Relaxed structures from a DFT study of the Ti vacancy on Si/Ti-terminated FeB-type TiSi(001)

They can include metastable forms and reference structures, such as a clean host or a free molecule. Learned potentials proposed many of the starting structures, and made any amorphous part.

A slab (Si48Ti47), relaxed in r2SCAN with the first 36 atoms held:
95
Lattice="10.8941 -6.5063 0 10.8941 6.5063 0 0 0 24" pbc="T T F"
Ti 4.539 -1.145 6.5
Ti 8.171 -1.145 6.5
Ti 11.802 -1.145 6.5
Ti 15.433 -1.145 6.5
Ti 19.065 -1.145 6.5
Ti 11.802 5.362 6.5
Si 6.355 -2.967 6.582
Si 9.986 -2.967 6.582
Si 13.618 -2.967 6.582
Si 6.355 3.539 6.582
Si 9.986 3.539 6.582
Si 13.618 3.539 6.582
Si 2.724 0.286 7.632
Si 6.355 0.286 7.632
Si 9.986 0.286 7.632
Si 13.618 0.286 7.632
Si 17.249 0.286 7.632
Si 20.88 0.286 7.632
Ti 8.171 -4.398 7.714
Ti 11.802 -4.398 7.714
Ti 4.539 2.109 7.714
Ti 8.171 2.109 7.714
Ti 11.802 2.109 7.714
Ti 15.433 2.109 7.714
Ti 6.355 -2.109 8.995
Ti 9.986 -2.109 8.995
Ti 13.618 -2.109 8.995
Ti 17.249 -2.109 8.995
Ti 9.986 4.398 8.995
Ti 13.618 4.398 8.995
Si 0.908 -0.286 9.077
Si 4.539 -0.286 9.077
Si 8.171 -0.286 9.077
Si 11.802 -0.286 9.077
Si 15.433 -0.286 9.077
Si 19.065 -0.286 9.077
Si 11.812 -3.551 10.124
Si 15.427 -3.55 10.133
Si 8.169 -3.543 10.109
Si 8.171 2.96 10.121
Si 11.798 2.964 10.115
Si 15.429 2.97 10.109
Ti 9.993 -5.362 10.191
Ti 2.723 1.127 10.212
Ti 6.349 1.141 10.201
Ti 9.982 1.14 10.197
Ti 13.614 1.15 10.169
Ti 17.248 1.156 10.163
Si 9.975 -2.985 11.534
Ti 8.159 -1.164 11.531
Ti 11.773 -1.173 11.503
Ti 15.432 -1.158 11.454
Ti 19.089 -1.174 11.509
Ti 4.522 -1.147 11.529
Ti 11.837 5.358 11.528
Si 6.348 -2.976 11.556
Si 13.61 -2.979 11.602
Si 6.362 3.537 11.576
Si 10 3.53 11.568
Si 13.614 3.527 11.561
Si 9.966 0.245 12.641
Si 13.556 0.266 12.574
Si 17.321 0.281 12.575
Si 20.884 0.254 12.62
Ti 15.431 2.086 12.648
Ti 8.193 -4.402 12.696
Ti 11.74 -4.383 12.706
Si 2.733 0.328 12.729
Si 6.345 0.267 12.652
Ti 8.175 2.075 12.684
Ti 11.785 2.075 12.687
Ti 4.569 2.153 12.753
Si 15.444 -0.232 13.836
Ti 9.901 -2.201 13.916
Ti 6.283 -2.151 13.968
Ti 13.691 -2.059 13.97
Ti 17.254 -2.084 13.992
Ti 13.631 4.324 13.966
Ti 10.09 4.365 13.979
Si 11.762 -0.356 14.193
Si 8.148 -0.309 14.227
Si 19.101 -0.301 14.208
Si 4.53 -0.179 14.191
Si 0.924 -0.139 14.185
Ti 9.913 -5.077 14.943
Ti 9.963 1.338 15.036
Ti 6.394 1.422 15.046
Ti 13.688 1.142 15.083
Ti 17.176 1.17 15.094
Si 15.415 2.937 15.131
Si 8.223 3.087 15.136
Si 8.077 -3.477 15.211
Si 15.379 -3.446 15.245
Si 11.866 2.933 15.161
Si 15.457 -1.063 15.945

A slab (Si48Ti47), relaxed in r2SCAN with the first 36 atoms held:
95
Lattice="10.8941 -6.5063 0 10.8941 6.5063 0 0 0 24" pbc="T T F"
Ti 4.539 -1.145 6.5
Ti 8.171 -1.145 6.5
Ti 11.802 -1.145 6.5
Ti 15.433 -1.145 6.5
Ti 19.065 -1.145 6.5
Ti 11.802 5.362 6.5
Si 6.355 -2.967 6.582
Si 9.986 -2.967 6.582
Si 13.618 -2.967 6.582
Si 6.355 3.539 6.582
Si 9.986 3.539 6.582
Si 13.618 3.539 6.582
Si 2.724 0.286 7.632
Si 6.355 0.286 7.632
Si 9.986 0.286 7.632
Si 13.618 0.286 7.632
Si 17.249 0.286 7.632
Si 20.88 0.286 7.632
Ti 8.171 -4.398 7.714
Ti 11.802 -4.398 7.714
Ti 4.539 2.109 7.714
Ti 8.171 2.109 7.714
Ti 11.802 2.109 7.714
Ti 15.433 2.109 7.714
Ti 6.355 -2.109 8.995
Ti 9.986 -2.109 8.995
Ti 13.618 -2.109 8.995
Ti 17.249 -2.109 8.995
Ti 9.986 4.398 8.995
Ti 13.618 4.398 8.995
Si 0.908 -0.286 9.077
Si 4.539 -0.286 9.077
Si 8.171 -0.286 9.077
Si 11.802 -0.286 9.077
Si 15.433 -0.286 9.077
Si 19.065 -0.286 9.077
Si 8.167 -3.55 10.107
Si 11.802 -3.549 10.095
Si 15.437 -3.55 10.107
Si 8.161 2.962 10.11
Si 11.802 2.952 10.102
Si 15.443 2.962 10.11
Ti 9.987 -5.39 10.242
Ti 2.722 1.116 10.242
Ti 6.347 1.139 10.203
Ti 9.979 1.142 10.183
Ti 13.625 1.142 10.183
Ti 17.256 1.139 10.203
Si 9.98 -2.97 11.524
Si 13.624 -2.97 11.524
Ti 8.183 -1.156 11.526
Ti 11.802 -1.164 11.523
Ti 15.421 -1.156 11.526
Ti 4.537 -1.146 11.533
Ti 19.067 -1.145 11.533
Si 9.987 3.522 11.515
Si 13.616 3.522 11.515
Ti 11.801 5.35 11.54
Si 6.358 -2.973 11.571
Si 6.352 3.534 11.571
Ti 11.802 -4.363 12.619
Si 9.996 0.269 12.633
Si 13.607 0.269 12.633
Ti 8.176 -4.431 12.661
Si 6.36 0.259 12.654
Si 17.243 0.259 12.654
Ti 4.534 2.075 12.663
Ti 8.172 2.082 12.677
Ti 11.802 2.101 12.717
Ti 15.432 2.082 12.677
Si 2.657 0.222 12.773
Si 20.947 0.222 12.774
Ti 9.934 -2.175 13.901
Ti 13.668 -2.175 13.901
Ti 9.86 4.31 13.863
Ti 13.741 4.31 13.863
Ti 6.399 -2.131 13.991
Ti 17.206 -2.13 13.991
Si 8.21 -0.252 14.205
Si 11.801 -0.308 14.223
Si 15.392 -0.253 14.205
Si 4.51 -0.214 14.232
Si 19.093 -0.211 14.232
Si 10.372 -4.622 14.73
Si 13.235 -4.625 14.73
Ti 0.908 -0.229 14.693
Ti 6.391 1.332 15.041
Ti 17.21 1.331 15.041
Ti 10.029 1.481 14.998
Ti 13.574 1.482 14.997
Si 8.242 -3.611 15.185
Si 15.361 -3.607 15.186
Si 8.126 3.053 15.169
Si 15.476 3.054 15.169
Si 11.801 3.341 15.166

A slab (Si48Ti47), relaxed in r2SCAN with the first 36 atoms held:
95
Lattice="10.8941 -6.5063 0 10.8941 6.5063 0 0 0 24" pbc="T T F"
Ti 4.539 -1.145 6.5
Ti 8.171 -1.145 6.5
Ti 11.802 -1.145 6.5
Ti 15.433 -1.145 6.5
Ti 19.065 -1.145 6.5
Ti 11.802 5.362 6.5
Si 6.355 -2.967 6.582
Si 9.986 -2.967 6.582
Si 13.618 -2.967 6.582
Si 6.355 3.539 6.582
Si 9.986 3.539 6.582
Si 13.618 3.539 6.582
Si 2.724 0.286 7.632
Si 6.355 0.286 7.632
Si 9.986 0.286 7.632
Si 13.618 0.286 7.632
Si 17.249 0.286 7.632
Si 20.88 0.286 7.632
Ti 8.171 -4.398 7.714
Ti 11.802 -4.398 7.714
Ti 4.539 2.109 7.714
Ti 8.171 2.109 7.714
Ti 11.802 2.109 7.714
Ti 15.433 2.109 7.714
Ti 6.355 -2.109 8.995
Ti 9.986 -2.109 8.995
Ti 13.618 -2.109 8.995
Ti 17.249 -2.109 8.995
Ti 9.986 4.398 8.995
Ti 13.618 4.398 8.995
Si 0.908 -0.286 9.077
Si 4.539 -0.286 9.077
Si 8.171 -0.286 9.077
Si 11.802 -0.286 9.077
Si 15.433 -0.286 9.077
Si 19.065 -0.286 9.077
Si 8.164 -3.547 10.115
Si 11.801 -3.542 10.097
Si 15.434 -3.542 10.097
Si 8.177 2.959 10.115
Si 11.803 2.962 10.116
Si 15.432 2.962 10.116
Ti 9.99 -5.369 10.201
Ti 2.724 1.137 10.19
Ti 6.351 1.137 10.201
Ti 9.989 1.136 10.201
Ti 13.618 1.14 10.192
Ti 17.247 1.136 10.2
Si 9.976 -2.978 11.547
Si 13.618 -2.986 11.549
Ti 8.178 -1.166 11.533
Ti 11.803 -1.168 11.518
Ti 15.432 -1.168 11.518
Ti 19.058 -1.166 11.533
Ti 4.527 -1.147 11.525
Si 6.365 3.528 11.547
Ti 11.814 5.359 11.525
Si 6.346 -2.974 11.566
Si 9.995 3.533 11.567
Si 13.618 3.533 11.563
Ti 11.763 -4.418 12.599
Si 13.618 0.249 12.637
Ti 4.578 2.088 12.6
Ti 8.164 -4.432 12.682
Si 9.99 0.246 12.651
Si 17.246 0.247 12.651
Si 2.724 0.303 12.695
Si 6.371 0.25 12.651
Si 20.865 0.251 12.65
Ti 8.178 2.073 12.682
Ti 11.81 2.075 12.685
Ti 15.426 2.075 12.685
Ti 10.06 -2.194 13.956
Ti 13.618 -2.191 13.951
Ti 17.177 -2.193 13.956
Ti 6.297 -2.115 13.967
Ti 10.045 4.391 13.968
Ti 13.617 4.378 13.958
Si 8.2 -0.33 14.245
Si 11.815 -0.294 14.207
Si 15.422 -0.293 14.207
Si 19.036 -0.328 14.243
Si 0.93 -0.129 14.186
Si 4.517 -0.13 14.186
Ti 9.929 -5.153 15.041
Ti 13.618 1.346 15.038
Ti 6.413 1.352 15.041
Ti 9.981 1.367 15.029
Ti 17.256 1.369 15.028
Si 11.957 -3.748 15.08
Si 15.282 -3.745 15.081
Si 8.163 -3.421 15.137
Si 11.818 3.032 15.147
Si 15.417 3.033 15.147
Si 8.18 3.084 15.137

A slab (Si48Ti47), relaxed in r2SCAN with the first 36 atoms held:
95
Lattice="10.8941 -6.5063 0 10.8941 6.5063 0 0 0 24" pbc="T T F"
Ti 4.539 -1.145 6.5
Ti 8.171 -1.145 6.5
Ti 11.802 -1.145 6.5
Ti 15.433 -1.145 6.5
Ti 19.065 -1.145 6.5
Ti 11.802 5.362 6.5
Si 6.355 -2.967 6.582
Si 9.986 -2.967 6.582
Si 13.618 -2.967 6.582
Si 6.355 3.539 6.582
Si 9.986 3.539 6.582
Si 13.618 3.539 6.582
Si 2.724 0.286 7.632
Si 6.355 0.286 7.632
Si 9.986 0.286 7.632
Si 13.618 0.286 7.632
Si 17.249 0.286 7.632
Si 20.88 0.286 7.632
Ti 8.171 -4.398 7.714
Ti 11.802 -4.398 7.714
Ti 4.539 2.109 7.714
Ti 8.171 2.109 7.714
Ti 11.802 2.109 7.714
Ti 15.433 2.109 7.714
Ti 6.355 -2.109 8.995
Ti 9.986 -2.109 8.995
Ti 13.618 -2.109 8.995
Ti 17.249 -2.109 8.995
Ti 9.986 4.398 8.995
Ti 13.618 4.398 8.995
Si 0.908 -0.286 9.077
Si 4.539 -0.286 9.077
Si 8.171 -0.286 9.077
Si 11.802 -0.286 9.077
Si 15.433 -0.286 9.077
Si 19.065 -0.286 9.077
Si 8.165 -3.545 10.112
Si 11.824 -3.526 10.112
Si 15.411 -3.526 10.112
Si 8.176 2.961 10.112
Si 11.805 2.953 10.116
Si 15.431 2.953 10.116
Ti 9.999 -5.349 10.191
Ti 9.991 1.124 10.211
Ti 13.618 1.121 10.216
Ti 17.245 1.124 10.211
Ti 2.723 1.153 10.174
Ti 6.342 1.157 10.191
Si 9.977 -2.978 11.543
Ti 4.537 -1.156 11.531
Ti 8.165 -1.153 11.536
Ti 11.77 -1.157 11.492
Ti 15.465 -1.158 11.492
Ti 19.071 -1.153 11.536
Si 6.365 3.529 11.543
Ti 11.804 5.35 11.531
Si 6.343 -2.988 11.56
Si 13.618 -2.931 11.638
Si 9.999 3.518 11.56
Si 13.618 3.522 11.555
Ti 11.791 -4.451 12.618
Si 2.724 0.274 12.623
Si 6.352 0.272 12.638
Si 20.884 0.272 12.638
Ti 4.55 2.056 12.618
Ti 8.167 -4.414 12.674
Si 13.618 0.15 12.692
Si 9.992 0.256 12.683
Si 17.243 0.256 12.683
Ti 8.174 2.092 12.674
Ti 11.832 2.062 12.684
Ti 15.403 2.062 12.685
Ti 9.87 -2.124 13.922
Ti 17.366 -2.124 13.922
Ti 13.618 4.37 13.942
Ti 6.319 -2.141 13.95
Ti 10.023 4.365 13.95
Si 11.841 -0.461 14.248
Si 15.395 -0.461 14.247
Si 0.925 -0.226 14.21
Si 4.522 -0.226 14.21
Si 8.122 -0.215 14.243
Si 19.114 -0.215 14.243
Si 11.897 -3.203 14.929
Si 15.338 -3.203 14.929
Ti 2.724 1.539 14.943
Ti 10.055 -5.028 14.998
Ti 10.034 1.323 15.048
Ti 13.618 1.308 15.046
Ti 17.201 1.323 15.048
Ti 6.286 1.478 14.998
Si 11.825 3.017 15.138
Si 15.411 3.017 15.138
Si 8.124 -3.473 15.153
Si 8.217 3.033 15.153

A slab (Si48Ti47), relaxed in r2SCAN with the first 36 atoms held:
95
Lattice="10.8941 -6.5063 0 10.8941 6.5063 0 0 0 24" pbc="T T F"
Ti 4.539 -1.145 6.5
Ti 8.171 -1.145 6.5
Ti 11.802 -1.145 6.5
Ti 15.433 -1.145 6.5
Ti 19.065 -1.145 6.5
Ti 11.802 5.362 6.5
Si 6.355 -2.967 6.582
Si 9.986 -2.967 6.582
Si 13.618 -2.967 6.582
Si 6.355 3.539 6.582
Si 9.986 3.539 6.582
Si 13.618 3.539 6.582
Si 2.724 0.286 7.632
Si 6.355 0.286 7.632
Si 9.986 0.286 7.632
Si 13.618 0.286 7.632
Si 17.249 0.286 7.632
Si 20.88 0.286 7.632
Ti 8.171 -4.398 7.714
Ti 11.802 -4.398 7.714
Ti 4.539 2.109 7.714
Ti 8.171 2.109 7.714
Ti 11.802 2.109 7.714
Ti 15.433 2.109 7.714
Ti 6.355 -2.109 8.995
Ti 9.986 -2.109 8.995
Ti 13.618 -2.109 8.995
Ti 17.249 -2.109 8.995
Ti 9.986 4.398 8.995
Ti 13.618 4.398 8.995
Si 0.908 -0.286 9.077
Si 4.539 -0.286 9.077
Si 8.171 -0.286 9.077
Si 11.802 -0.286 9.077
Si 15.433 -0.286 9.077
Si 19.065 -0.286 9.077
Si 11.799 -3.561 10.11
Si 8.168 -3.55 10.111
Si 15.434 -3.545 10.105
Si 8.172 2.966 10.112
Si 11.807 2.964 10.114
Si 15.436 2.967 10.113
Ti 9.976 -5.383 10.216
Ti 2.733 1.13 10.212
Ti 6.355 1.145 10.184
Ti 9.987 1.148 10.183
Ti 13.621 1.145 10.188
Ti 17.246 1.141 10.192
Si 9.985 -2.993 11.543
Si 13.612 -2.982 11.543
Ti 8.188 -1.165 11.521
Ti 11.802 -1.163 11.521
Ti 15.427 -1.164 11.528
Ti 19.067 -1.152 11.532
Ti 4.545 -1.133 11.523
Si 9.991 3.535 11.542
Ti 11.8 5.354 11.513
Si 6.355 -2.971 11.558
Si 6.357 3.529 11.552
Si 13.624 3.541 11.55
Si 6.38 0.272 12.63
Si 9.996 0.274 12.626
Si 13.612 0.263 12.633
Si 17.243 0.262 12.638
Ti 4.542 2.088 12.639
Ti 8.17 -4.432 12.682
Ti 11.782 -4.407 12.692
Si 2.665 0.225 12.704
Si 20.916 0.239 12.735
Ti 8.18 2.092 12.671
Ti 11.811 2.11 12.69
Ti 15.431 2.084 12.676
Ti 13.644 -2.178 13.932
Ti 6.282 -2.094 13.948
Ti 9.993 -2.14 13.902
Ti 13.664 4.346 13.941
Ti 9.98 4.351 13.922
Ti 17.201 -2.157 13.951
Si 8.199 -0.311 14.226
Si 11.807 -0.275 14.213
Si 15.425 -0.255 14.206
Si 19.062 -0.291 14.229
Si 4.533 -0.158 14.173
Si 13.507 -4.877 14.727
Ti 9.864 -5.04 15.022
Ti 6.468 1.339 15.029
Ti 9.996 1.393 15.006
Ti 13.594 1.389 15.023
Ti 17.259 1.388 15.013
Si 8.109 -3.353 15.144
Si 8.191 3.09 15.137
Si 15.428 -3.611 15.191
Si 11.755 -3.435 15.216
Si 15.421 3.046 15.153
Si 11.803 3.149 15.156

A slab (Si48Ti47), relaxed in r2SCAN with the first 36 atoms held:
95
Lattice="10.8941 -6.5063 0 10.8941 6.5063 0 0 0 24" pbc="T T F"
Ti 4.539 -1.145 6.5
Ti 8.171 -1.145 6.5
Ti 11.802 -1.145 6.5
Ti 15.433 -1.145 6.5
Ti 19.065 -1.145 6.5
Ti 11.802 5.362 6.5
Si 6.355 -2.967 6.582
Si 9.986 -2.967 6.582
Si 13.618 -2.967 6.582
Si 6.355 3.539 6.582
Si 9.986 3.539 6.582
Si 13.618 3.539 6.582
Si 2.724 0.286 7.632
Si 6.355 0.286 7.632
Si 9.986 0.286 7.632
Si 13.618 0.286 7.632
Si 17.249 0.286 7.632
Si 20.88 0.286 7.632
Ti 8.171 -4.398 7.714
Ti 11.802 -4.398 7.714
Ti 4.539 2.109 7.714
Ti 8.171 2.109 7.714
Ti 11.802 2.109 7.714
Ti 15.433 2.109 7.714
Ti 6.355 -2.109 8.995
Ti 9.986 -2.109 8.995
Ti 13.618 -2.109 8.995
Ti 17.249 -2.109 8.995
Ti 9.986 4.398 8.995
Ti 13.618 4.398 8.995
Si 0.908 -0.286 9.077
Si 4.539 -0.286 9.077
Si 8.171 -0.286 9.077
Si 11.802 -0.286 9.077
Si 15.433 -0.286 9.077
Si 19.065 -0.286 9.077
Si 8.166 -3.543 10.112
Si 11.775 -3.544 10.095
Si 15.447 -3.543 10.102
Si 11.801 2.946 10.113
Si 15.435 2.946 10.111
Si 8.186 2.954 10.115
Ti 9.982 -5.364 10.197
Ti 9.986 1.102 10.247
Ti 13.616 1.119 10.215
Ti 17.256 1.125 10.213
Ti 2.717 1.163 10.186
Ti 6.357 1.152 10.178
Si 13.6 -2.952 11.452
Ti 4.513 -1.157 11.531
Ti 15.481 -1.173 11.481
Ti 19.092 -1.155 11.534
Ti 8.146 -1.127 11.536
Ti 11.76 -1.135 11.503
Si 6.374 3.519 11.545
Ti 11.814 5.342 11.54
Si 6.35 -2.974 11.551
Si 9.965 -2.962 11.553
Si 10.001 3.507 11.577
Si 13.623 3.514 11.551
Si 2.708 0.29 12.642
Si 6.289 0.303 12.62
Ti 11.841 2.04 12.636
Ti 8.163 -4.433 12.687
Ti 11.822 -4.345 12.705
Si 13.664 0.159 12.692
Si 17.233 0.231 12.71
Si 20.909 0.278 12.652
Ti 8.164 2.07 12.676
Ti 15.459 2.072 12.66
Ti 4.493 2.162 12.703
Si 10.024 0.224 12.797
Si 13.729 -2.324 13.763
Ti 6.267 -2.136 13.931
Ti 9.778 -2.115 13.925
Ti 17.29 -2.109 13.903
Ti 10.084 4.326 13.978
Ti 13.571 4.271 13.967
Si 8.023 -0.26 14.194
Si 19.118 -0.266 14.234
Si 0.937 -0.212 14.238
Si 4.46 -0.216 14.221
Ti 11.969 -0.33 14.588
Si 13.791 1.484 14.674
Ti 10.035 -4.971 14.975
Ti 13.586 -4.883 14.962
Ti 17.3 1.342 15.037
Ti 6.269 1.472 14.981
Si 11.798 -3.009 15.124
Ti 9.736 1.294 15.114
Si 8.144 3.121 15.143
Si 8.091 -3.428 15.184
Si 15.442 -3.188 15.212
Si 11.783 2.629 15.166
Si 15.443 2.982 15.215

A slab (Si48Ti47), relaxed in r2SCAN with the first 36 atoms held:
95
Lattice="10.8941 -6.5063 0 10.8941 6.5063 0 0 0 24" pbc="T T F"
Ti 4.539 -1.145 6.5
Ti 8.171 -1.145 6.5
Ti 11.802 -1.145 6.5
Ti 15.433 -1.145 6.5
Ti 19.065 -1.145 6.5
Ti 11.802 5.362 6.5
Si 6.355 -2.967 6.582
Si 9.986 -2.967 6.582
Si 13.618 -2.967 6.582
Si 6.355 3.539 6.582
Si 9.986 3.539 6.582
Si 13.618 3.539 6.582
Si 2.724 0.286 7.632
Si 6.355 0.286 7.632
Si 9.986 0.286 7.632
Si 13.618 0.286 7.632
Si 17.249 0.286 7.632
Si 20.88 0.286 7.632
Ti 8.171 -4.398 7.714
Ti 11.802 -4.398 7.714
Ti 4.539 2.109 7.714
Ti 8.171 2.109 7.714
Ti 11.802 2.109 7.714
Ti 15.433 2.109 7.714
Ti 6.355 -2.109 8.995
Ti 9.986 -2.109 8.995
Ti 13.618 -2.109 8.995
Ti 17.249 -2.109 8.995
Ti 9.986 4.398 8.995
Ti 13.618 4.398 8.995
Si 0.908 -0.286 9.077
Si 4.539 -0.286 9.077
Si 8.171 -0.286 9.077
Si 11.802 -0.286 9.077
Si 15.433 -0.286 9.077
Si 19.065 -0.286 9.077
Si 11.778 -3.554 10.104
Si 8.164 -3.54 10.118
Si 15.454 -3.55 10.101
Si 8.183 2.953 10.114
Si 11.798 2.958 10.103
Si 15.434 2.969 10.11
Ti 9.977 -5.366 10.203
Ti 6.36 1.14 10.192
Ti 9.986 1.106 10.244
Ti 17.244 1.135 10.212
Ti 2.721 1.157 10.19
Ti 13.625 1.153 10.169
Si 13.616 -2.967 11.466
Ti 11.791 -1.169 11.509
Ti 15.492 -1.171 11.488
Ti 19.088 -1.158 11.541
Ti 4.514 -1.146 11.534
Ti 8.14 -1.133 11.54
Ti 11.808 5.353 11.536
Si 6.344 -2.97 11.567
Si 9.967 -2.959 11.56
Si 6.38 3.509 11.565
Si 9.997 3.519 11.569
Si 13.615 3.52 11.561
Si 13.618 0.231 12.565
Si 2.707 0.296 12.646
Si 6.307 0.294 12.646
Ti 11.792 2.03 12.601
Ti 15.45 2.06 12.648
Ti 8.165 -4.426 12.685
Ti 11.793 -4.367 12.712
Si 17.266 0.249 12.666
Si 20.896 0.272 12.666
Ti 4.497 2.134 12.699
Ti 8.199 2.056 12.681
Si 10.045 0.177 12.781
Si 13.609 -2.509 13.812
Ti 17.346 -2.1 13.937
Ti 6.237 -2.164 13.987
Ti 9.739 -2.156 13.965
Ti 10.124 4.291 13.994
Ti 13.596 4.345 13.957
Si 15.319 -0.394 14.142
Si 19.121 -0.258 14.242
Si 0.931 -0.217 14.236
Si 4.479 -0.221 14.224
Si 8.065 -0.25 14.209
Ti 12.086 -0.43 14.444
Ti 10.007 -5.017 15.017
Ti 6.312 1.436 15.016
Ti 2.703 1.593 14.986
Ti 9.926 1.297 15.084
Ti 17.143 1.26 15.05
Si 12.06 2.557 15.058
Si 15.222 2.803 15.101
Si 8.02 -3.516 15.183
Si 15.482 -3.273 15.173
Si 11.726 -3.094 15.173
Si 8.219 3.053 15.164

A slab (Si48Ti47), relaxed in r2SCAN with the first 36 atoms held:
95
Lattice="10.8941 -6.5063 0 10.8941 6.5063 0 0 0 24" pbc="T T F"
Ti 4.539 -1.145 6.5
Ti 8.171 -1.145 6.5
Ti 11.802 -1.145 6.5
Ti 15.433 -1.145 6.5
Ti 19.065 -1.145 6.5
Ti 11.802 5.362 6.5
Si 6.355 -2.967 6.582
Si 9.986 -2.967 6.582
Si 13.618 -2.967 6.582
Si 6.355 3.539 6.582
Si 9.986 3.539 6.582
Si 13.618 3.539 6.582
Si 2.724 0.286 7.632
Si 6.355 0.286 7.632
Si 9.986 0.286 7.632
Si 13.618 0.286 7.632
Si 17.249 0.286 7.632
Si 20.88 0.286 7.632
Ti 8.171 -4.398 7.714
Ti 11.802 -4.398 7.714
Ti 4.539 2.109 7.714
Ti 8.171 2.109 7.714
Ti 11.802 2.109 7.714
Ti 15.433 2.109 7.714
Ti 6.355 -2.109 8.995
Ti 9.986 -2.109 8.995
Ti 13.618 -2.109 8.995
Ti 17.249 -2.109 8.995
Ti 9.986 4.398 8.995
Ti 13.618 4.398 8.995
Si 0.908 -0.286 9.077
Si 4.539 -0.286 9.077
Si 8.171 -0.286 9.077
Si 11.802 -0.286 9.077
Si 15.433 -0.286 9.077
Si 19.065 -0.286 9.077
Si 8.18 -3.556 10.118
Si 11.796 -3.561 10.117
Si 15.436 -3.552 10.108
Si 8.175 2.963 10.111
Si 11.819 2.979 10.124
Si 15.404 2.977 10.111
Ti 2.729 1.129 10.197
Ti 6.357 1.129 10.201
Ti 9.999 1.147 10.203
Ti 13.61 1.151 10.182
Ti 17.234 1.155 10.184
Ti 9.984 -5.409 10.254
Si 6.359 -2.99 11.542
Si 13.621 -2.987 11.547
Ti 4.592 -1.156 11.469
Ti 8.183 -1.167 11.531
Ti 11.797 -1.176 11.534
Ti 15.415 -1.165 11.529
Ti 19.053 -1.136 11.538
Si 6.357 3.532 11.54
Ti 11.747 5.363 11.499
Si 9.994 -3.012 11.587
Si 9.972 3.538 11.558
Si 13.603 3.592 11.645
Si 2.725 0.154 12.618
Si 13.594 0.252 12.633
Si 17.201 0.277 12.624
Ti 15.404 2.062 12.625
Ti 11.859 -4.463 12.655
Ti 8.153 -4.432 12.692
Si 9.983 0.242 12.653
Si 6.369 0.26 12.652
Ti 4.573 2.101 12.664
Ti 8.17 2.081 12.669
Ti 11.777 2.061 12.659
Si 20.918 0.226 12.819
Ti 17.179 -2.151 13.921
Ti 6.404 -2.096 13.912
Ti 10.052 -2.203 13.995
Ti 13.564 -2.224 13.959
Ti 9.8 4.371 13.962
Si 4.443 -0.514 14.129
Si 11.804 -0.256 14.227
Si 18.91 -0.253 14.217
Si 8.206 -0.24 14.242
Si 15.363 -0.236 14.215
Ti 1.091 -0.227 14.6
Si 2.98 1.508 14.711
Ti 13.572 1.549 14.949
Si 15.259 3.333 14.926
Ti 6.216 1.298 15.017
Ti 10.047 1.52 14.986
Ti 17.098 1.512 14.978
Si 11.89 3.443 14.954
Ti 9.734 -5.204 15.141
Si 11.779 -3.889 15.18
Si 8.11 -3.395 15.18
Si 8.066 2.997 15.154
Si 15.421 -3.391 15.269

A slab (Si48Ti47), relaxed in r2SCAN with the first 36 atoms held:
95
Lattice="10.8941 -6.5063 0 10.8941 6.5063 0 0 0 24" pbc="T T F"
Ti 4.539 -1.145 6.5
Ti 8.171 -1.145 6.5
Ti 11.802 -1.145 6.5
Ti 15.433 -1.145 6.5
Ti 19.065 -1.145 6.5
Ti 11.802 5.362 6.5
Si 6.355 -2.967 6.582
Si 9.986 -2.967 6.582
Si 13.618 -2.967 6.582
Si 6.355 3.539 6.582
Si 9.986 3.539 6.582
Si 13.618 3.539 6.582
Si 2.724 0.286 7.632
Si 6.355 0.286 7.632
Si 9.986 0.286 7.632
Si 13.618 0.286 7.632
Si 17.249 0.286 7.632
Si 20.88 0.286 7.632
Ti 8.171 -4.398 7.714
Ti 11.802 -4.398 7.714
Ti 4.539 2.109 7.714
Ti 8.171 2.109 7.714
Ti 11.802 2.109 7.714
Ti 15.433 2.109 7.714
Ti 6.355 -2.109 8.995
Ti 9.986 -2.109 8.995
Ti 13.618 -2.109 8.995
Ti 17.249 -2.109 8.995
Ti 9.986 4.398 8.995
Ti 13.618 4.398 8.995
Si 0.908 -0.286 9.077
Si 4.539 -0.286 9.077
Si 8.171 -0.286 9.077
Si 11.802 -0.286 9.077
Si 15.433 -0.286 9.077
Si 19.065 -0.286 9.077
Si 8.167 -3.54 10.116
Si 11.829 -3.527 10.127
Si 15.399 -3.526 10.127
Si 8.179 2.959 10.107
Si 11.805 2.953 10.116
Si 15.43 2.958 10.119
Ti 10.001 -5.343 10.185
Ti 9.987 1.131 10.197
Ti 13.619 1.137 10.194
Ti 17.251 1.141 10.188
Ti 2.722 1.154 10.176
Ti 6.341 1.159 10.187
Si 9.975 -2.97 11.543
Ti 4.526 -1.152 11.54
Ti 8.137 -1.153 11.537
Ti 15.491 -1.151 11.476
Ti 19.087 -1.165 11.515
Ti 11.757 -1.146 11.483
Si 6.365 3.522 11.526
Ti 11.81 5.341 11.533
Si 6.338 -2.993 11.571
Si 10.007 3.503 11.569
Si 13.617 3.505 11.57
Si 13.605 -2.905 11.679
Si 13.64 0.155 12.604
Si 2.711 0.287 12.621
Si 9.947 0.254 12.644
Si 17.286 0.268 12.633
Si 20.884 0.268 12.617
Ti 8.188 -4.397 12.7
Ti 11.769 -4.418 12.674
Si 6.324 0.289 12.653
Ti 11.833 2.003 12.697
Ti 15.415 2.034 12.694
Ti 4.523 2.095 12.653
Ti 8.161 2.092 12.667
Ti 9.873 -2.152 13.918
Ti 17.418 -2.116 13.881
Ti 6.28 -2.128 13.967
Ti 10.056 4.365 13.959
Ti 13.605 4.353 13.964
Si 11.817 -0.473 14.141
Si 15.441 -0.486 14.188
Si 0.927 -0.173 14.222
Si 4.471 -0.185 14.236
Si 8.101 -0.222 14.23
Si 19.116 -0.245 14.223
Ti 13.582 -4.837 14.841
Ti 9.944 -5.051 14.931
Si 15.303 -3.011 14.956
Ti 10.025 1.298 15.042
Ti 17.208 1.308 15.03
Ti 6.202 1.59 14.977
Ti 13.641 1.185 15.09
Si 8.238 3.032 15.144
Si 8.102 -3.44 15.211
Si 11.842 2.968 15.153
Si 15.391 2.983 15.157
Si 13.622 -1.343 15.682
